Relaxed point defects in Cd2Nb2O7 (Fd-3m)

Each is one defect in a periodic cell, named by the atoms that it adds and removes. Nearby atoms may have rearranged, and its site needn't be the most stable one. Unless it was free, the lattice is the bulk crystal's, which may come from another functional.

One O vacancy (Cd16Nb16O55, charge +2), loosely relaxed in r2SCAN:
87
Lattice="0 10.3888 0 -10.3888 0 0 0 0 10.3888" pbc="T T T"
Cd -0.007 0.041 0.037
Nb -7.715 7.853 0.049
Nb -2.617 2.681 0.086
O -1.223 3.959 0.749
O -6.377 9.313 0.874
O -3.613 9.56 0.975
O -8.956 4.419 1.155
O -9.054 1.264 1.328
O -1.793 1.367 1.317
O -3.82 6.519 1.27
O -0.6 6.522 1.312
O -6.887 6.488 1.381
O -8.866 8.504 1.539
O -6.543 3.466 1.554
O -3.769 3.551 1.581
O -1.121 9.188 1.94
Nb -7.767 5.126 2.483
Nb -2.67 0.068 2.557
Cd -10.36 2.569 2.586
Cd -2.457 5.25 2.57
Nb -10.353 7.84 2.588
Cd -5.134 7.799 2.565
Cd -7.748 10.378 2.635
O -4.253 1.149 2.723
Nb -5.158 2.929 2.764
O -8.881 6.405 3.368
O -6.058 4.881 3.484
O -3.368 9.008 3.685
O -8.55 3.769 3.775
O -6.493 1.807 3.851
O -1.2 3.904 3.878
O -1.302 7.001 3.87
O -6.497 9.028 3.94
O -1.512 0.705 3.983
O -9.702 8.905 4.153
O -4.186 3.52 4.34
O -9.155 1.198 4.447
O -4.028 6.421 4.423
Nb -7.814 2.589 5.111
Cd -10.35 5.204 5.139
Nb -2.619 7.78 5.094
Cd -5.269 0.028 5.207
Cd -7.862 7.816 5.223
Nb -0.026 10.36 5.227
Cd -2.432 2.566 5.307
Nb -5.111 5.068 5.263
O -6.629 3.898 5.929
O -1.468 9.09 5.912
O -4.108 8.517 6.245
O -9.224 3.231 6.391
O -6.06 6.471 6.372
O -2.057 6.493 6.442
O -7.15 1.276 6.507
O -3.966 1.283 6.54
O -0.854 1.3 6.52
O -9.155 6.503 6.523
O -4.05 4.484 6.732
O -9.308 9.778 6.711
O -1.383 3.936 7.071
O -6.686 9.038 7.128
Nb -5.219 7.724 7.608
Cd -7.845 5.153 7.719
Cd -2.544 10.37 7.686
Cd -5.244 2.613 7.8
Nb -0.026 2.566 7.773
Cd -10.375 7.85 7.82
Nb -7.782 0.046 7.867
Nb -2.553 5.23 7.855
O -3.878 6.675 8.483
O -9.187 1.357 8.632
O -4.435 9.345 8.737
O -9.704 4.017 8.948
O -6.503 3.983 9.005
O -1.506 1.989 9.059
O -1.231 6.05 9.072
O -1.262 9.139 9.09
O -6.557 0.798 9.218
O -6.342 7.28 9.205
O -3.331 4.101 9.288
O -8.51 9.173 9.277
O -8.959 6.548 9.776
O -4.214 1.594 10.116
Nb -5.032 10.243 10.223
Cd -7.813 2.582 10.294
Nb -10.341 5.201 10.348
Cd -5.176 5.245 10.363
Cd -2.504 7.759 10.359

One Cd vacancy (Cd15Nb16O56, charge -2), loosely relaxed in r2SCAN:
87
Lattice="0 10.3888 0 -10.3888 0 0 0 0 10.3888" pbc="T T T"
Nb -5.169 0.001 0.01
Cd -7.781 2.611 0.034
O -1.273 3.873 0.744
O -6.507 9.111 0.75
O -5.843 1.313 1.306
O -1.996 1.323 1.315
O -3.902 3.391 1.294
O -9.074 4.541 1.312
O -6.998 6.487 1.302
O -3.884 6.503 1.291
O -0.758 6.484 1.288
O -9.057 8.393 1.321
O -3.887 9.631 1.294
O -8.865 1.52 1.516
O -6.482 3.91 1.911
O -1.358 9.03 2.032
Cd -7.775 0.041 2.602
Nb -2.583 0.028 2.599
Cd -10.338 2.613 2.608
Nb -5.178 2.612 2.611
Nb -7.779 5.227 2.618
Cd -2.576 5.191 2.579
Nb -10.373 7.789 2.564
Cd -5.188 7.812 2.588
O -3.904 1.299 3.407
O -9.1 6.479 3.413
O -1.271 0.752 3.879
O -6.487 1.907 3.898
O -8.473 3.894 3.895
O -4.422 3.912 3.899
O -1.283 3.876 3.87
O -6.48 5.96 3.912
O -1.292 6.977 3.912
O -9.642 9.097 3.882
O -6.514 9.102 3.873
O -3.412 9.102 3.915
O -3.909 6.487 4.442
O -9.07 1.303 4.538
Nb -2.588 7.792 5.128
Cd -5.196 0.01 5.182
Nb -7.783 2.608 5.232
Cd -2.58 2.587 5.195
Nb -5.182 5.192 5.196
Cd -0.001 5.201 5.188
Cd -7.808 7.81 5.199
Nb -10.365 10.377 5.195
O -1.314 9.09 5.85
O -6.473 3.9 5.951
O -6.98 1.293 6.478
O -3.876 1.283 6.509
O -0.753 1.293 6.483
O -9.09 3.409 6.474
O -3.9 4.421 6.483
O -9.104 6.51 6.515
O -5.963 6.469 6.49
O -1.916 6.511 6.498
O -3.894 8.478 6.489
O -9.104 9.634 6.506
O -1.291 3.927 6.971
O -6.494 9.091 6.974
Nb -5.216 7.803 7.747
Nb -7.79 0.014 7.814
Cd -5.182 2.586 7.799
Nb -0.033 2.608 7.776
Cd -7.795 5.195 7.793
Nb -2.614 5.202 7.775
Cd -0.031 7.788 7.783
Cd -2.602 10.35 7.772
O -9.052 1.352 8.352
O -3.914 6.485 8.484
O -1.527 8.863 8.87
O -1.34 1.987 9.042
O -6.502 0.745 9.113
O -9.636 3.878 9.1
O -6.507 3.876 9.096
O -3.394 3.908 9.087
O -1.312 5.836 9.088
O -6.482 6.993 9.088
O -8.406 9.056 9.054
O -4.555 9.07 9.085
O -3.884 1.283 9.635
O -9.103 6.504 9.647
Nb -2.598 2.619 10.379
Nb -10.366 5.188 10.381
Cd -5.197 5.203 10.377
Nb -7.761 7.793 10.37
Cd -2.613 7.777 10.36

One Nb vacancy (Cd16Nb15O56, charge -5), relaxed in r2SCAN:
87
Lattice="0 10.3888 0 -10.3888 0 0 0 0 10.3888" pbc="T T T"
Nb -5.195 0 -0.001
Nb -2.607 2.608 0
Cd -5.195 5.193 -0.001
Nb -7.782 7.782 0.001
Cd 0 10.387 0.002
Cd -7.757 2.632 0.069
O -1.302 3.89 0.769
O -6.497 9.083 0.77
O -3.953 3.309 1.228
O -7.079 6.434 1.226
O -3.911 6.477 1.249
O -9.087 1.301 1.311
O -5.881 1.28 1.321
O -1.86 1.307 1.294
O -9.106 4.507 1.317
O -0.766 6.531 1.27
O -9.082 8.527 1.294
O -3.857 9.62 1.274
O -1.276 9.111 1.848
O -6.514 3.871 1.875
Cd -7.744 0.074 2.639
Cd -10.318 2.644 2.635
Nb 0.001 7.785 2.605
Nb -2.6 10.388 2.601
Nb -5.141 2.713 2.711
Nb -7.676 5.242 2.707
Cd -2.674 5.196 2.672
Cd -5.194 7.713 2.67
O -3.929 1.239 3.302
O -9.151 6.455 3.3
O -4.23 3.84 3.831
O -6.552 6.158 3.828
O -1.273 0.775 3.866
O -6.478 1.88 3.919
O -8.51 3.907 3.916
O -1.251 3.912 3.912
O -1.229 7.085 3.932
O -9.613 9.112 3.867
O -6.475 9.138 3.912
O -3.299 9.163 3.936
O -3.828 6.564 4.212
O -9.077 1.305 4.523
Nb -2.71 7.68 5.145
Nb -10.385 0.003 5.187
Cd -5.193 0 5.196
Cd -2.678 2.673 5.189
Cd 0 5.193 5.196
Cd -7.712 7.708 5.188
Nb -7.671 2.718 5.252
O -1.297 9.084 5.87
O -6.552 3.84 6.175
O -7.082 1.242 6.47
O -3.911 1.25 6.479
O -0.769 1.279 6.516
O -9.15 3.304 6.466
O -3.829 4.222 6.549
O -9.137 6.477 6.477
O -1.879 6.482 6.478
O -6.162 6.563 6.547
O -3.901 8.51 6.483
O -9.105 9.618 6.516
O -1.226 3.94 7.092
O -6.443 9.165 7.093
Cd -5.193 2.675 7.717
Nb -2.713 5.139 7.676
Cd -7.712 5.199 7.718
Nb -5.248 7.676 7.68
Cd -0.069 7.75 7.749
Nb -7.789 -0.001 7.783
Nb 0 2.598 7.785
Cd -2.639 10.317 7.752
O -9.112 1.276 8.547
O -3.884 6.503 8.507
O -6.535 0.764 9.127
O -1.312 1.859 9.089
O -9.625 3.853 9.125
O -6.479 3.909 9.137
O -1.293 5.881 9.078
O -8.528 9.077 9.09
O -4.504 9.093 9.083
O -1.3 9.087 9.08
O -3.315 3.945 9.155
O -6.444 7.073 9.153
O -3.889 1.296 9.621
O -9.091 6.499 9.618
Cd -2.636 7.753 10.314
Nb 0 5.196 10.385

One interstitial O atom (Cd16Nb16O57, charge -2), loosely relaxed in r2SCAN:
89
Lattice="0 10.3888 0 -10.3888 0 0 0 0 10.3888" pbc="T T T"
Nb -2.617 2.696 -0.001
Nb -10.33 5.233 0.001
Cd -0.002 10.387 0.006
O -1.373 4.075 0.731
O -6.315 9.016 0.73
O -0.713 6.724 1.07
O -3.669 9.673 1.074
O -9.116 1.273 1.3
O -3.866 6.521 1.269
O -5.796 1.219 1.388
O -1.871 1.513 1.409
O -3.952 3.413 1.365
O -9.172 4.596 1.394
O -6.974 6.437 1.364
O -8.879 8.519 1.4
O -6.907 3.484 1.662
O -1.089 9.302 1.878
Cd -7.693 0.078 2.536
Nb -2.59 0.078 2.549
Cd -10.31 2.697 2.537
Nb -5.248 2.772 2.648
Cd -2.555 5.227 2.56
Nb -10.311 7.806 2.551
Cd -5.16 7.836 2.559
Nb -7.613 5.143 2.65
O -5.631 4.756 3.037
O -3.996 1.211 3.205
O -9.17 6.403 3.204
O -1.373 7.058 3.709
O -3.328 9.01 3.71
O -6.538 1.834 3.925
O -8.556 3.859 3.93
O -1.217 3.938 3.852
O -6.449 9.173 3.85
O -1.409 0.711 4.03
O -9.673 8.991 4.021
O -4.269 3.471 4.317
O -6.909 6.124 4.318
O -3.955 6.425 4.385
O -9.144 1.256 4.512
Nb -5.249 5.135 5.022
Cd -5.138 0.082 5.093
Cd -10.309 5.253 5.091
Nb -2.603 7.783 5.077
Nb -7.8 2.592 5.192
Cd -2.483 2.566 5.227
Cd -7.825 7.908 5.224
Nb -0.022 10.371 5.218
O -1.367 9.012 5.908
O -6.536 3.854 5.958
O -1.871 6.383 6.28
O -3.997 8.512 6.283
O -7.11 1.248 6.526
O -3.9 1.267 6.521
O -9.138 3.275 6.534
O -9.118 6.486 6.52
O -0.768 1.19 6.607
O -3.992 4.583 6.583
O -5.798 6.393 6.583
O -9.191 9.612 6.596
O -1.405 3.767 7.077
O -6.615 8.988 7.075
Cd -5.142 2.689 7.71
Cd -7.697 5.243 7.71
Nb -2.593 5.249 7.718
Nb -5.15 7.803 7.715
Nb -0.021 2.593 7.814
Cd -0.008 7.777 7.792
Nb -7.808 10.376 7.811
Cd -2.608 10.376 7.794
O -3.668 6.719 8.51
O -9.189 1.197 8.559
O -1.087 5.911 8.882
O -4.468 9.297 8.886
O -6.445 3.941 9.005
O -1.269 9.115 9.065
O -6.607 0.723 9.182
O -1.359 1.885 9.17
O -9.662 3.773 9.191
O -3.32 4.079 9.17
O -6.306 7.064 9.17
O -8.496 9.023 9.161
O -3.997 1.503 9.663
O -8.882 6.386 9.662
Cd -7.818 2.57 10.271
Cd -5.159 5.229 10.346
Nb -5.158 0.06 10.386
Nb -7.693 7.771 10.386
Cd -2.566 7.825 10.358

One interstitial O atom (Cd16Nb16O57, charge -1, atomic moments summing to 0.9 μB), loosely relaxed in r2SCAN:
89
Lattice="0 10.3888 0 -10.3888 0 0 0 0 10.3888" pbc="T T T"
Nb -2.615 2.706 0.006
O -1.375 4.107 0.731
O -6.284 9.01 0.732
O -0.673 6.764 1.04
O -3.628 9.705 1.05
O -9.078 1.309 1.298
O -3.87 6.519 1.277
O -5.805 1.21 1.397
O -1.866 1.547 1.439
O -3.945 3.426 1.392
O -9.174 4.577 1.392
O -6.967 6.441 1.378
O -8.846 8.527 1.418
O -6.833 3.541 1.548
O -1.049 9.345 1.879
Cd -7.688 0.055 2.549
Nb -2.582 0.08 2.549
Cd -10.336 2.701 2.546
Nb -10.316 7.835 2.542
Nb -5.228 2.714 2.648
Nb -7.698 5.175 2.64
Cd -2.566 5.215 2.574
Cd -5.179 7.814 2.579
O -5.775 4.659 3.038
O -3.99 1.205 3.234
O -9.174 6.418 3.236
O -1.377 7.067 3.677
O -3.321 8.998 3.685
O -6.554 1.84 3.909
O -8.551 3.853 3.917
O -1.223 3.935 3.871
O -6.452 9.169 3.875
O -1.416 0.709 4.048
O -9.666 8.993 4.029
O -4.262 3.504 4.298
O -6.863 6.168 4.296
O -3.969 6.396 4.356
O -9.154 1.254 4.506
Nb -5.264 5.127 5.034
Cd -5.139 0.061 5.119
Cd -10.331 5.254 5.108
Nb -2.611 7.769 5.06
Nb -7.811 2.585 5.19
Cd -2.495 2.566 5.231
Cd -7.829 7.908 5.234
Nb -0.03 10.366 5.22
O -1.373 8.991 5.894
O -6.55 3.85 5.955
O -1.885 6.354 6.249
O -4.012 8.49 6.257
O -7.109 1.244 6.519
O -3.894 1.264 6.521
O -9.15 3.278 6.525
O -9.112 6.489 6.514
O -0.753 1.167 6.638
O -4.015 4.566 6.595
O -5.808 6.371 6.597
O -9.191 9.607 6.609
O -1.418 3.754 7.09
O -6.609 8.987 7.088
Cd -5.147 2.662 7.718
Cd -7.714 5.236 7.718
Nb -2.61 5.247 7.71
Nb -5.148 7.795 7.711
Nb -0.025 2.599 7.814
Cd -0.004 7.792 7.785
Nb -7.808 10.378 7.808
Cd -2.594 10.377 7.792
O -3.639 6.74 8.492
O -9.166 1.216 8.591
O -1.068 5.907 8.854
O -4.465 9.305 8.872
O -6.465 3.914 9.011
O -1.269 9.113 9.068
O -6.592 0.722 9.178
O -1.35 1.89 9.193
O -9.655 3.782 9.188
O -3.322 4.1 9.189
O -6.279 7.059 9.185
O -8.49 9.028 9.172
O -4.004 1.528 9.679
O -8.854 6.377 9.667
Cd -7.83 2.557 10.25
Cd -10.38 0.014 10.374
Nb -5.145 0.043 10.37
Cd -5.169 5.217 10.369
Nb -10.349 5.252 10.363
Nb -7.681 7.772 10.386
Cd -2.576 7.822 10.361

One interstitial Cd atom (Cd17Nb16O56, charge +2), loosely relaxed in r2SCAN:
89
Lattice="0 10.3888 0 -10.3888 0 0 0 0 10.3888" pbc="T T T"
Nb -5.432 10.29 0.032
Nb -0.104 5.111 0.209
O -1.437 3.758 0.484
O -6.525 8.865 0.776
O -1.907 1.173 0.972
O -8.88 1.04 1.11
O -3.95 3.226 1.114
O -7.145 6.199 1.153
O -3.998 6.548 1.24
O -9.081 8.388 1.272
O -3.9 9.611 1.262
O -9.234 4.286 1.424
O -5.823 1.069 1.537
O -0.806 6.34 1.49
O -1.304 9.007 1.809
O -6.659 3.668 1.861
Nb -5.16 2.675 2.516
Cd -1.86 2.881 2.521
Cd -7.701 10.173 2.549
Nb -2.659 10.299 2.505
Cd -9.55 2.345 2.64
Cd -5.243 7.776 2.619
Nb -10.333 7.865 2.615
Nb -7.798 5.17 2.717
Cd -2.693 5.638 2.748
O -3.557 1.516 3.225
O -9.156 6.381 3.323
O -0.96 0.78 3.478
O -4.485 4.094 3.709
O -6.463 5.961 3.79
O -9.581 9.043 3.906
O -3.309 9.257 3.938
O -8.441 3.808 3.984
O -1.273 7.173 3.994
O -6.451 9.058 3.951
O -6.137 1.884 4.117
O -1.508 4.184 4.104
O -8.764 1.175 4.441
O -3.922 6.715 4.444
Nb -0.031 0.171 5.088
Cd -10.335 5.263 5.223
Nb -5.122 5.261 5.2
Cd -5.128 10.38 5.183
Nb -7.54 2.488 5.293
Cd -7.827 7.883 5.26
Nb -2.533 7.865 5.269
Cd -2.637 2.752 5.491
O -1.377 9.369 5.839
O -6.369 3.952 5.937
O -0.618 1.637 6.118
O -3.736 4.635 6.332
O -5.954 6.603 6.364
O -9.162 9.715 6.439
O -3.931 1.316 6.521
O -8.927 3.378 6.537
O -9.082 6.53 6.521
O -3.927 8.651 6.507
O -7.068 1.347 6.729
O -1.867 6.728 6.65
O -1.213 4.118 7.071
O -6.586 9.156 7.097
Nb -10.308 2.794 7.721
Cd -7.747 5.201 7.725
Nb -5.255 7.895 7.71
Cd -2.635 10.326 7.735
Cd -5.275 2.54 7.821
Nb -2.605 5.306 7.922
Cd -0.023 7.709 7.887
Nb -8.035 10.318 7.861
O -9.342 1.222 8.489
O -4.021 6.498 8.466
O -1.527 1.866 8.64
O -3.458 3.872 8.923
O -6.598 7.014 8.954
O -6.508 3.905 9.057
O -8.622 8.959 9.086
O -1.351 9.068 9.059
O -9.667 3.836 9.165
O -1.409 5.966 9.238
O -4.561 9.028 9.153
O -6.759 0.683 9.295
O -4.131 1.217 9.548
O -9.234 6.379 9.679
Nb -2.711 2.377 10.023
Cd -7.823 2.624 10.293
Cd -5.18 5.148 10.343
Nb -7.821 7.539 10.319
Cd -2.709 7.85 10.342
Cd -0.038 10.297 10.371

One interstitial Cd atom (Cd17Nb16O56, charge +1, atomic moments summing to 0.7 μB), loosely relaxed in r2SCAN:
89
Lattice="0 10.3888 0 -10.3888 0 0 0 0 10.3888" pbc="T T T"
Nb -5.416 10.322 0.047
Nb -0.095 5.121 0.169
O -1.377 3.734 0.483
O -6.531 8.898 0.755
O -1.915 1.126 0.987
O -8.83 1.023 1.081
O -7.092 6.253 1.144
O -3.888 3.24 1.155
O -3.981 6.54 1.244
O -9.144 4.355 1.343
O -9.081 8.391 1.275
O -3.915 9.572 1.261
O -5.81 1.094 1.526
O -0.767 6.309 1.506
O -6.594 3.707 1.82
O -1.329 8.958 1.779
Nb -5.134 2.704 2.532
Nb -2.676 10.272 2.531
Cd -9.572 2.369 2.571
Cd -1.769 2.854 2.601
Cd -5.244 7.768 2.608
Nb -10.342 7.868 2.612
Cd -7.702 10.185 2.553
Nb -7.799 5.195 2.676
Cd -2.695 5.612 2.746
O -3.555 1.497 3.216
O -9.141 6.386 3.344
O -1.022 0.62 3.526
O -4.488 4.054 3.769
O -6.431 5.962 3.767
O -8.367 3.804 3.918
O -9.563 9.028 3.908
O -6.456 9.054 3.942
O -1.274 7.196 3.993
O -3.348 9.222 3.952
O -6.162 1.86 4.086
O -1.595 4.265 4.184
O -8.823 1.191 4.437
O -3.916 6.68 4.462
Nb -0.047 0.138 5.112
Nb -7.565 2.486 5.249
Cd -10.362 5.281 5.223
Nb -5.171 5.275 5.226
Cd -5.142 10.372 5.189
Nb -2.545 7.837 5.281
Cd -7.839 7.883 5.256
Cd -2.676 2.777 5.497
O -1.382 9.329 5.891
O -6.396 3.943 5.951
O -0.663 1.615 6.126
O -3.786 4.645 6.379
O -5.98 6.617 6.368
O -9.151 9.677 6.443
O -3.945 1.314 6.522
O -8.973 3.381 6.471
O -9.095 6.526 6.523
O -3.931 8.639 6.512
O -7.073 1.353 6.704
O -1.872 6.693 6.651
O -1.25 4.097 7.104
O -6.574 9.167 7.077
Nb -10.32 2.79 7.696
Cd -7.772 5.198 7.733
Nb -5.255 7.916 7.735
Cd -2.63 10.341 7.732
Cd -5.276 2.547 7.822
Nb -2.636 5.293 7.943
Cd -0.032 7.732 7.868
Nb -8.017 10.338 7.85
O -9.33 1.231 8.465
O -4.045 6.492 8.482
O -1.504 1.857 8.672
O -6.613 7.029 8.938
O -3.456 3.862 8.959
O -9.643 3.855 9.116
O -6.505 3.918 9.05
O -8.611 8.994 9.092
O -4.552 9.043 9.145
O -1.342 9.083 9.056
O -1.427 5.993 9.249
O -6.734 0.69 9.266
O -4.116 1.229 9.55
O -9.224 6.409 9.651
Nb -2.675 2.366 10.074
Cd -7.809 2.633 10.288
Nb -7.827 7.569 10.312
Cd -5.183 5.155 10.352
Cd -2.696 7.865 10.354
Cd -0.023 10.311 10.365

One interstitial Nb atom (Cd16Nb17O56, charge +5), loosely relaxed in r2SCAN:
89
Lattice="0 10.3888 0 -10.3888 0 0 0 0 10.3888" pbc="T T T"
Nb -0.102 5.102 0.237
O -6.584 8.976 0.664
O -1.479 3.744 1.089
O -8.98 1.16 1.169
O -7.115 6.42 1.204
O -4.035 6.601 1.165
O -9.134 8.463 1.208
O -4.015 9.593 1.224
O -5.978 1.145 1.257
O -1.999 1.322 1.302
O -3.892 3.197 1.307
O -9.16 4.454 1.522
O -0.752 6.456 1.501
O -6.57 3.837 1.807
O -1.314 9.066 1.815
Nb -5.436 2.457 2.43
Nb -2.742 10.151 2.427
Cd -5.343 7.803 2.492
Cd -7.772 10.234 2.485
Cd -9.772 2.582 2.595
Nb -7.731 5.293 2.646
Cd -2.607 5.812 2.589
Nb -10.282 7.869 2.633
Nb -2.397 2.806 2.741
O -3.828 1.356 3.194
O -8.848 6.733 3.382
O -1.395 1.161 3.718
O -4.038 3.786 3.726
O -6.192 5.771 3.712
O -9.782 9.377 3.735
O -1.302 3.893 3.836
O -6.435 1.857 3.939
O -6.506 9.074 3.872
O -3.341 9.117 3.909
O -8.491 4.089 4.096
O -1.1 7.09 4.082
O -9.063 1.502 4.463
O -3.685 6.504 4.465
Nb -0.1 0.305 5.015
Nb -4.893 5.092 5.019
Cd -7.776 7.837 5.208
Cd -5.22 10.365 5.183
Nb -7.657 2.705 5.292
Cd -10.308 5.274 5.254
Nb -2.476 7.914 5.28
Cd -2.613 2.58 5.768
O -6.215 3.844 5.84
O -1.363 9.377 5.819
O -5.768 6.4 6.3
O -9.195 9.814 6.314
O -0.726 1.531 6.412
O -3.664 4.458 6.417
O -7.076 1.277 6.483
O -9.022 6.561 6.528
O -3.916 8.514 6.459
O -4.018 1.174 6.623
O -8.843 3.389 6.735
O -1.804 6.741 6.726
O -6.582 9.013 7.002
O -1.09 4.109 7.079
Nb -5.273 7.676 7.607
Nb -7.94 10.316 7.636
Cd -5.319 2.533 7.813
Nb -10.29 2.677 7.832
Cd -7.73 5.224 7.755
Nb -2.543 5.305 7.835
Cd -10.357 7.828 7.781
Cd -2.651 10.266 7.806
O -9.149 1.23 8.498
O -3.966 6.455 8.486
O -6.6 6.983 8.943
O -6.594 0.711 9.029
O -1.356 1.783 8.989
O -3.415 3.861 9.008
O -8.597 8.973 8.955
O -4.484 9.007 9.005
O -6.53 3.888 9.065
O -1.305 9.052 9.065
O -9.845 3.708 9.401
O -1.476 5.752 9.381
O -3.996 1.219 9.678
O -9.238 6.339 9.757
Nb -2.708 2.49 10.105
Cd -7.803 2.511 10.235
Nb -7.898 7.659 10.24
Cd -2.695 7.791 10.231
Nb -5.385 10.196 10.165
Cd -5.239 5.195 10.323
Cd -0.002 10.346 10.328

O in place of one Cd atom (Cd15Nb16O57, charge +2), loosely relaxed in r2SCAN:
88
Lattice="0 10.3888 0 -10.3888 0 0 0 0 10.3888" pbc="T T T"
Nb -5.317 0.126 0.201
Nb -10.23 5.101 0.175
Cd -2.569 7.548 0.161
O -10.369 9.732 0.418
O -1.14 3.529 0.812
O -9.676 8.411 0.775
O -6.952 9.24 0.79
O -2.149 0.951 0.962
O -7.29 6.521 1.204
O -3.848 3.272 1.303
O -8.983 4.144 1.388
O -3.961 6.418 1.411
O -6.255 1.414 1.454
O -0.701 6.173 1.52
O -4.279 9.702 1.566
O -6.337 4.05 1.838
O -1.736 8.668 2.004
Nb -2.51 10.371 2.54
Nb -5.12 2.648 2.715
Nb -7.623 5.239 2.681
Cd -2.643 5.22 2.711
Cd -5.087 7.806 2.715
Nb -0.06 7.753 2.715
Cd -10.382 2.844 2.827
Cd -7.598 10.377 2.831
O -8.977 6.645 3.165
O -3.811 1.36 3.275
O -1.101 0.804 3.534
O -9.629 9.307 3.469
O -6.34 6.058 3.846
O -4.419 4.028 3.909
O -1.357 4.047 4.027
O -8.485 4.13 4.011
O -6.313 9.087 4.006
O -8.943 1.494 4.122
O -6.324 1.995 4.079
O -1.109 7.111 4.17
O -3.212 9.301 4.176
O -3.752 6.627 4.569
Nb -10.286 0.092 5.107
Cd -5.104 0.096 5.237
Nb -7.808 2.647 5.275
Cd -2.547 2.682 5.271
Cd -10.334 5.218 5.29
Nb -5.121 5.272 5.31
Cd -7.613 7.854 5.281
Nb -2.554 7.926 5.331
O -6.503 4.08 5.859
O -1.014 9.161 5.938
O -8.747 9.866 6.02
O -0.638 1.519 6.102
O -8.967 6.529 6.421
O -3.87 1.418 6.489
O -9.055 3.41 6.549
O -5.83 6.676 6.491
O -6.982 1.517 6.614
O -3.855 4.563 6.561
O -1.767 6.662 6.75
O -3.626 8.663 6.811
O -1.232 3.987 7.047
O -6.269 9.265 7.023
Cd -7.75 5.251 7.75
Cd -10.292 7.769 7.68
Nb -7.674 0.008 7.78
Nb -10.387 2.555 7.847
Cd -5.127 2.684 7.804
Cd -2.725 0.14 7.885
Nb -2.459 5.215 7.872
Nb -5.075 7.853 7.905
O -9.305 1.049 8.114
O -3.805 6.587 8.658
O -8.455 8.826 8.663
O -1.545 1.865 8.801
O -6.401 4.036 8.986
O -3.372 3.888 9.102
O -6.486 7.028 9.082
O -1.476 8.921 9.099
O -9.607 3.612 9.237
O -6.847 0.822 9.288
O -4.802 9.116 9.33
O -1.336 5.653 9.374
O -0.29 9.778 9.522
O -9.12 6.307 9.601
O -4.176 1.328 9.669
Nb -7.792 7.807 10.254
Nb -2.579 2.606 10.38
Cd -7.555 2.832 10.383
Cd -5.125 5.188 10.381

O in place of one Cd atom (Cd15Nb16O57, charge -2), loosely relaxed in r2SCAN:
88
Lattice="0 10.3888 0 -10.3888 0 0 0 0 10.3888" pbc="T T T"
Nb -2.694 2.557 0.003
Cd -2.572 7.889 0.03
Nb -5.251 10.372 0.045
Nb -0.035 5.138 0.128
O -6.547 9.125 0.657
O -1.324 3.913 0.799
O -5.777 1.385 1.198
O -0.66 6.56 1.207
O -9.048 8.434 1.196
O -3.902 9.595 1.174
O -9.895 1.331 1.285
O -8.428 1.347 1.313
O -9.011 4.515 1.307
O -6.969 6.514 1.291
O -3.843 6.509 1.258
O -2.144 1.362 1.417
O -3.884 3.421 1.395
O -6.486 3.942 1.838
O -1.428 9.061 1.891
Nb -10.375 8.022 2.519
Nb -5.268 2.694 2.632
Cd -2.636 5.16 2.578
Cd -5.185 7.702 2.573
Cd -7.723 10.24 2.631
Nb -2.714 0.028 2.662
Nb -7.836 5.286 2.698
Cd -0.205 2.634 2.754
O -4.193 1.063 3.338
O -8.96 6.685 3.33
O -9.652 9.3 3.743
O -6.701 1.922 3.76
O -6.343 5.821 3.836
O -1.187 7.01 3.805
O -3.411 8.88 3.777
O -6.469 8.981 3.887
O -1.496 0.695 3.994
O -1.384 3.944 3.975
O -8.569 4.017 3.951
O -4.438 3.668 4.063
O -3.796 6.247 4.423
O -9.321 1.442 4.514
Nb -2.567 7.641 5.046
Nb -7.891 2.536 5.195
Cd -0.025 5.173 5.246
Cd -7.818 7.83 5.246
Cd -5.217 10.337 5.185
Nb -0.078 0.01 5.316
Cd -2.633 2.619 5.32
Nb -5.21 5.125 5.313
O -1.285 8.967 5.775
O -6.543 3.86 5.903
O -7.063 1.24 6.364
O -1.852 6.383 6.416
O -3.865 8.406 6.365
O -9.053 9.596 6.353
O -3.917 1.222 6.498
O -9.117 3.404 6.516
O -9.102 6.489 6.489
O -5.951 6.464 6.47
O -0.82 1.202 6.598
O -3.943 4.359 6.603
O -6.469 9.082 6.91
O -1.354 3.793 6.998
Cd -7.806 5.174 7.746
Nb -5.15 7.885 7.734
Cd -5.208 2.522 7.774
Nb -2.591 5.209 7.831
Cd -0.022 7.723 7.787
Cd -2.611 10.344 7.795
Nb -7.801 10.356 7.822
Nb -0.017 2.656 7.895
O -9.133 1.227 8.252
O -3.804 6.567 8.435
O -1.51 8.827 8.822
O -8.409 8.934 8.92
O -4.505 9.204 8.944
O -6.496 0.764 8.993
O -6.416 3.958 8.994
O -1.137 5.736 8.982
O -1.339 2.005 9.139
O -6.358 7.041 9.075
O -9.55 3.772 9.19
O -3.354 4.018 9.215
O -3.932 1.35 9.565
O -9.008 6.365 9.589
Nb -7.79 7.647 10.312
Cd -7.674 2.802 10.351
Cd -5.158 5.236 10.363
